Relaxed crystal structures

K2ZnGeS4 (I-4), relaxed in r2SCAN+rVV10:
{"group": "I-4", "cell": {"a": 6.957, "c": 8.105}, "sites": [["K", "2a", 0, 0, 0], ["K", "2c", 0, 0.5, 0.25], ["Zn", "2b", 0, 0, 0.5], ["Ge", "2d", 0, 0.5, 0.75], ["S", "8g", 0.1519, 0.2677, 0.6134]]}

Sn2GeS6 (P-31m), relaxed in r2SCAN+rVV10:
{"group": "P-31m", "cell": {"a": 6.201, "c": 5.976}, "sites": [["Ge", "1a", 0, 0, 0], ["Sn", "2c", "1/3", "2/3", 0], ["S", "6k", 0.3167, 0, 0.2402]]}

HfSnGeS6 (P312), relaxed in r2SCAN+rVV10:
{"group": "P312", "cell": {"a": 6.213, "c": 5.999}, "sites": [["Ge", "1a", 0, 0, 0], ["Hf", "1c", "1/3", "2/3", 0], ["Sn", "1e", "2/3", "1/3", 0], ["S", "6l", 0.3151, -0.0003, 0.2374]]}

SnGeS4 (C2/m), relaxed in r2SCAN+rVV10:
{"group": "C2/m", "cell": {"a": 11.652, "b": 7.754, "c": 6.137, "beta": 89.59}, "sites": [["Sn", "4g", 0, 0.2552, 0], ["Ge", "4i", 0.2885, 0, 0.1655], ["S", "4i", 0.0982, 0, 0.217], ["S", "4i", 0.1293, 0.5, 0.1689], ["S", "8j", 0.1413, 0.2601, 0.6955]]}

Hg2GeS4 (I-4), relaxed in r2SCAN+rVV10:
{"group": "I-4", "cell": {"a": 5.479, "c": 10.862}, "sites": [["Ge", "2a", 0, 0, 0], ["Hg", "2b", 0, 0, 0.5], ["Hg", "2c", 0, 0.5, 0.25], ["S", "8g", 0.2539, 0.1913, 0.1281]]}

HgZnGeS4 (I-4), relaxed in r2SCAN+rVV10:
{"group": "I-4", "cell": {"a": 5.447, "c": 10.334}, "sites": [["Ge", "2a", 0, 0, 0], ["Hg", "2b", 0, 0, 0.5], ["Zn", "2c", 0, 0.5, 0.25], ["S", "8g", 0.2345, 0.2129, 0.1363]]}

HgCdGeS4 (I-4), relaxed in r2SCAN+rVV10:
{"group": "I-4", "cell": {"a": 5.474, "c": 10.894}, "sites": [["Ge", "2a", 0, 0, 0], ["Hg", "2b", 0, 0, 0.5], ["Cd", "2c", 0, 0.5, 0.25], ["S", "8g", 0.2504, 0.1944, 0.1281]]}

MgHgGeS4 (I-4), relaxed in r2SCAN:
{"group": "I-4", "cell": {"a": 5.486, "c": 10.899}, "sites": [["Ge", "2a", 0, 0, 0], ["Hg", "2b", 0, 0, 0.5], ["Mg", "2c", 0, 0.5, 0.25], ["S", "8g", 0.2378, 0.2068, 0.1288]]}

MgHgGeS4 (I-4), relaxed in r2SCAN+rVV10:
{"group": "I-4", "cell": {"a": 5.455, "c": 10.761}, "sites": [["Ge", "2a", 0, 0, 0], ["Hg", "2b", 0, 0, 0.5], ["Mg", "2c", 0, 0.5, 0.25], ["S", "8g", 0.2415, 0.2037, 0.1306]]}

HgBeGeS4 (I-4), relaxed in r2SCAN:
{"group": "I-4", "cell": {"a": 5.497, "c": 9.748}, "sites": [["Ge", "2a", 0, 0, 0], ["Hg", "2b", 0, 0, 0.5], ["Be", "2c", 0, 0.5, 0.25], ["S", "8g", 0.2097, 0.2387, 0.1424]]}
